Relaxed structures: R-3m CsICl2(12-32) on I-42d CuInSe2(110)

2 cells of CsICl2(12-32) on 3 of CuInSe2(110), with [2-201] along [1-10]; the film is strained by +2.9% and −2.4% in the plane and +0.4% along its normal. The learned potential PET-MAD placed the film on the substrate, for up to three pairs of terminations. DFT then relaxed up to 6 Å on each side of the interface, with the rest of the substrate held and the rest of the film rigid, and the same atoms of each slab alone.

The interface (40 Cl, 20 Cs, 33 Cu, 20 I, 33 In and 66 Se atoms), relaxed in r2SCAN+rVV10:
212
Lattice="4.7131 6.689 0 -16.5965 6.689 0 0 0 56" pbc="T T F"
Se -14.044 7.616 6.787
Se -6.941 7.616 6.787
Se 0.162 7.616 6.787
Se -9.491 4.078 6.954
Se -2.388 4.078 6.954
Se -11.881 10.767 6.954
Cu -4.436 3.074 7.676
In -16.115 6.515 7.659
In -9.012 6.515 7.659
In -1.908 6.515 7.659
Cu -13.929 9.763 7.676
Cu -6.826 9.763 7.676
Cu -13.288 6.815 8.896
Cu -6.184 6.815 8.896
Cu 0.919 6.815 8.896
Se -5.91 4.343 8.999
Se 1.193 4.343 8.999
Se -8.3 11.032 8.999
In -1.187 3.265 9.101
In -10.681 9.954 9.101
In -3.577 9.954 9.101
Se -1.371 0.689 9.232
Se -10.864 7.378 9.232
Se -3.761 7.378 9.232
Se -14.312 7.451 11
Se -7.209 7.451 11
Se -0.105 7.451 11
In -4.744 3.377 11.123
In 2.359 3.377 11.123
Cu -9.502 6.684 11.107
Cu -2.399 6.684 11.107
Cu 4.705 6.684 11.107
In -7.134 10.066 11.123
Se -9.405 4.273 11.258
Se -2.302 4.273 11.258
Se -11.795 10.962 11.258
Se -1.115 0.937 13.048
Se -10.609 7.626 13.048
Se -3.506 7.626 13.048
Cu -8.298 3.344 13.172
Cu -1.195 3.345 13.172
In -13.045 6.689 13.172
In -5.942 6.689 13.172
In 1.161 6.689 13.172
Cu -10.688 10.034 13.172
Se -6.005 4.08 13.295
Se 1.099 4.08 13.295
Se -8.395 10.769 13.295
Se -9.556 4.08 15.094
Se -2.453 4.08 15.094
Se -11.946 10.769 15.094
In 0 0 15.217
Cu -4.747 3.345 15.217
Cu 2.357 3.344 15.217
In -9.493 6.689 15.217
In -2.39 6.689 15.217
Cu -7.137 10.034 15.217
Se -14.16 7.626 15.341
Se -7.057 7.626 15.341
Se 0.046 7.626 15.341
Se -5.862 4.282 17.139
Se 1.241 4.282 17.139
Se -8.252 10.971 17.139
In -8.298 3.344 17.263
In -1.195 3.345 17.263
Cu -13.045 6.689 17.263
Cu -5.942 6.689 17.263
Cu 1.161 6.689 17.263
In -10.688 10.034 17.263
Se -1.258 0.735 17.386
Se -10.751 7.424 17.386
Se -3.648 7.424 17.386
Se -14.303 7.424 19.185
Se -7.2 7.424 19.185
Se -0.096 7.424 19.185
Cu 0 0 19.309
In -4.747 3.345 19.309
In 2.357 3.344 19.309
Cu -9.493 6.689 19.309
Cu -2.39 6.689 19.309
In -7.137 10.034 19.309
Se -9.414 4.282 19.432
Se -2.311 4.282 19.432
Se -11.804 10.971 19.432
Se -1.115 0.937 21.231
Se -10.609 7.626 21.231
Se -3.506 7.626 21.231
Cu -8.298 3.344 21.354
Cu -1.195 3.345 21.354
In -13.045 6.689 21.354
In -5.942 6.689 21.354
In 1.161 6.689 21.354
Cu -10.688 10.034 21.354
Se -6.005 4.08 21.478
Se 1.099 4.08 21.478
Se -8.395 10.769 21.478
Se -9.54 4.079 23.274
Se -2.454 4.082 23.257
Se -11.934 10.772 23.262
Cu -4.742 3.335 23.403
In -9.504 6.69 23.411
In -2.388 6.689 23.4
In 4.693 6.687 23.408
Cu -14.216 10.021 23.378
Cu -7.128 10.053 23.411
Se -14.177 7.621 23.543
Se -7.061 7.64 23.526
Se 0.048 7.622 23.55
Se 1.258 4.378 25.239
Se -5.801 4.335 25.329
Se -8.253 11.047 25.312
In -8.209 3.35 25.414
In -1.131 3.355 25.396
In -10.658 10.049 25.434
Se -1.34 0.751 25.543
Cu -6.022 6.736 25.517
Se -10.876 7.446 25.514
Cu -13.272 6.767 25.645
Se -3.656 7.435 25.566
Cu 0.96 6.775 25.662
Cu -9.136 6.561 26.795
Cu -16.203 6.545 26.858
Cu -1.886 6.607 26.893
In -14.059 9.868 27.142
In -6.956 9.809 27.175
In -4.478 3.228 27.28
Se -9.374 4.308 27.523
Se -2.155 4.329 27.566
Se -7.089 7.313 27.563
Se -11.748 10.978 27.588
Se -14.235 7.406 27.732
Se 0.085 7.454 27.775
Cl 0.945 4.4 29.008
Cl -7.976 10.524 29.553
Cl -5.13 4.114 29.86
Cs -0.127 1.634 30.519
I 2.866 4.891 30.636
Cs -8.124 5.77 30.702
I -5.915 9.364 30.711
I -2.935 4.437 31.366
Cl -13.189 7.969 31.518
Cl -3.825 8.352 31.708
Cl -11.641 11.941 32.037
Cs -0.419 8.076 32.382
I -10.874 8.035 32.453
Cl -0.854 4.635 32.838
Cs -8.424 11.503 32.847
Cl -8.449 7.987 33.486
Cl -1.74 1.21 33.741
Cl -9.783 4.549 33.884
I -7.335 4.289 34.473
I 0.686 1.057 34.572
Cs -13.569 10.979 34.632
Cs -5.228 7.7 34.731
Cl -4.855 4.047 35.075
Cl -13.486 7.475 35.398
Cl -1.893 7.247 35.686
Cl -10.191 10.591 35.686
Cs -1.849 3.647 36.506
Cs -10.148 6.992 36.506
I 0.507 6.989 36.508
I -7.792 10.334 36.508
Cl 2.91 6.737 37.325
Cl -5.388 10.081 37.325
Cl 1.461 3.257 37.63
Cl -6.838 6.601 37.63
Cs -6.794 3.002 38.45
Cs -15.092 6.347 38.45
I -4.438 6.344 38.452
I -12.736 9.689 38.452
Cl -2.035 6.092 39.27
Cl -10.333 9.436 39.27
Cl -3.484 2.612 39.574
Cl -11.782 5.956 39.574
I -1.085 2.355 40.397
I -9.383 5.699 40.397
Cs 1.273 5.702 40.395
Cs -7.026 9.046 40.395
Cl 1.319 2.102 41.214
Cl -6.979 5.447 41.214
Cl -3.716 8.656 41.519
Cl -12.014 12 41.519
Cs -3.672 5.057 42.339
Cs -11.97 8.402 42.339
I -1.316 8.399 42.341
I -9.614 11.743 42.341
Cl 1.087 8.146 43.158
Cl -7.211 11.491 43.158
Cl -0.362 4.666 43.463
Cl -8.66 8.011 43.463
Cs -0.338 1.051 44.35
Cs -8.636 4.396 44.35
I 2.04 4.4 44.268
I -6.258 7.744 44.268
Cl -3.847 7.482 45.1
Cl -12.145 10.826 45.1
Cl -5.279 3.994 45.414
Cl -13.578 7.339 45.414
Cs -0.482 7.2 46.203
Cs -8.781 10.545 46.203
I -2.87 3.823 46.328
I -11.168 7.168 46.328
Cl -0.495 3.693 47.191
Cl -8.793 7.038 47.191
Cl 2.629 6.519 47.535
Cl -5.669 9.863 47.535
Cs -5.55 6.32 47.98
Cs -13.849 9.665 47.98
I -3.234 9.711 48.363
I -11.532 13.055 48.363
Cl -5.519 2.856 49.073
Cl -13.817 6.2 49.073

The strained slab of R-3m CsICl2(12-32) alone (40 Cl, 20 Cs and 20 I atoms), relaxed in r2SCAN+rVV10:
80
Lattice="4.7131 6.689 0 -16.5965 6.689 0 0 0 33.6" pbc="T T F"
Cl 0.029 5.84 7.196
Cl -8.271 9.183 7.197
I 2.443 5.681 7.917
I -5.857 9.025 7.917
Cs 0.058 2.384 8.247
Cs -8.24 5.727 8.249
Cl -3.403 8.888 8.747
Cl -11.699 12.234 8.744
Cl -4.984 5.029 9.058
Cl -13.283 8.376 9.061
I -2.611 4.883 9.916
I -10.909 8.229 9.916
Cs -0.283 8.191 10.006
Cs -8.581 11.537 10.008
Cl -0.2 4.705 10.835
Cl -8.499 8.05 10.834
Cl -1.639 1.233 11.152
Cl -9.937 4.579 11.153
Cs -5.139 7.659 11.845
Cs -13.438 11.002 11.849
I -7.525 4.311 11.961
I -15.823 7.654 11.961
Cl -5.119 4.041 12.75
Cl -13.418 7.385 12.751
Cl -1.863 7.258 13.069
Cl -10.161 10.602 13.069
Cs -1.82 3.659 13.89
Cs -10.118 7.003 13.89
I 0.536 7 13.892
I -7.762 10.345 13.892
Cl 2.94 6.748 14.709
Cl -5.359 10.092 14.709
Cl 1.49 3.268 15.014
Cl -6.808 6.613 15.014
Cs -6.764 3.014 15.834
Cs -15.063 6.358 15.834
I -4.408 6.355 15.836
I -12.707 9.7 15.836
Cl -2.005 6.103 16.653
Cl -10.303 9.447 16.653
Cl -3.454 2.623 16.958
Cl -11.752 5.968 16.958
I -1.055 2.366 17.781
I -9.353 5.71 17.781
Cs 1.302 5.713 17.779
Cs -6.996 9.058 17.779
Cl 1.349 2.113 18.598
Cl -6.95 5.458 18.598
Cl -3.686 8.667 18.903
Cl -11.984 12.012 18.903
Cs -3.642 5.068 19.723
Cs -11.941 8.413 19.723
I -1.286 8.41 19.725
I -9.585 11.754 19.725
Cl -3.596 1.468 20.542
Cl -11.894 4.813 20.542
Cl -0.332 4.678 20.847
Cl -8.63 8.022 20.847
Cs -0.308 1.062 21.734
Cs -8.607 4.407 21.734
I 2.07 4.411 21.652
I -6.228 7.755 21.652
Cl -3.817 7.493 22.484
Cl -12.115 10.838 22.484
Cl -5.25 4.005 22.798
Cl -13.548 7.35 22.798
Cs -0.453 7.212 23.587
Cs -8.751 10.556 23.587
I -2.84 3.834 23.712
I -11.139 7.179 23.712
Cl -0.465 3.704 24.575
Cl -8.763 7.049 24.575
Cl 2.659 6.53 24.919
Cl -5.64 9.874 24.919
Cs -5.521 6.332 25.364
Cs -13.819 9.676 25.364
I -3.204 9.722 25.747
I -11.503 13.066 25.747
Cl -5.489 2.867 26.457
Cl -13.787 6.211 26.457
